Relaxed crystal structures

Mg3Ga2Se6 (C2), relaxed in r2SCAN:
{"group": "C2", "cell": {"a": 13.164, "b": 5.744, "c": 8.116, "beta": 111.67}, "sites": [["Mg", "2b", 0, 0, 0.5], ["Mg", "4c", 0.6565, 0.0175, 0.3128], ["Ga", "4c", 0.3304, 0.0239, 0.1593], ["Se", "4c", 0.1618, 0.2468, 0.063], ["Se", "4c", 0.4865, 0.2667, 0.2257], ["Se", "4c", 0.829, 0.2778, 0.4088]]}
